Relaxed point defects in Pd3Hf (P63/mmc)

Each is one defect in a periodic cell, named by the atoms that it adds and removes. Nearby atoms may have rearranged, and its site needn't be the most stable one. Unless it was free, the lattice is the bulk crystal's, which may come from another functional.

One Hf vacancy (Hf11Pd36), relaxed in r2SCAN:
47
Lattice="0 0 -9.2533 0 -9.7288 0 -8.4254 4.8644 0" pbc="T T T"
Pd -1.386 -8.911 -8.097
Pd -2.793 -6.473 -8.097
Pd -4.191 -4.066 -8.097
Pd -1.407 -4.073 -8.097
Pd -7.04 -4.046 -8.097
Pd -5.633 -1.609 -8.097
Hf -2.808 -1.621 -8.097
Pd 0 -1.596 -8.097
Pd -7.018 0.791 -8.097
Pd -4.235 0.798 -8.097
Hf -5.617 3.243 -8.097
Hf -2.795 -8.099 -5.805
Pd 0 -8.104 -5.784
Pd -4.2 -5.663 -5.779
Pd -1.401 -5.677 -5.784
Pd -2.812 -3.26 -5.779
Hf 0 -3.259 -5.805
Hf -5.631 -3.235 -5.805
Pd -7.024 -0.813 -5.784
Pd -4.225 -0.799 -5.779
Pd -1.388 -0.806 -5.779
Pd -5.613 1.605 -5.779
Pd -7.038 4.059 -5.779
Pd -1.384 -8.928 -3.47
Pd -2.807 -6.464 -3.47
Hf 0 -6.486 -3.47
Pd -7.041 -4.064 -3.47
Pd -4.209 -4.056 -3.47
Pd -1.423 -4.066 -3.47
Pd -5.618 -1.599 -3.47
Hf -2.808 -1.621 -3.47
Pd 0 -1.618 -3.47
Pd -7.003 0.799 -3.47
Pd -4.216 0.809 -3.47
Hf -5.617 3.243 -3.47
Pd 0 -8.104 -1.156
Pd -4.2 -5.663 -1.161
Pd -1.401 -5.677 -1.156
Pd -2.812 -3.26 -1.161
Pd -7.024 -0.813 -1.156
Pd -4.225 -0.799 -1.161
Pd -1.388 -0.806 -1.161
Pd -5.613 1.605 -1.161
Pd -7.038 4.059 -1.161
Hf -2.795 -8.099 -1.135
Hf 0 -3.259 -1.135
Hf -5.631 -3.235 -1.135
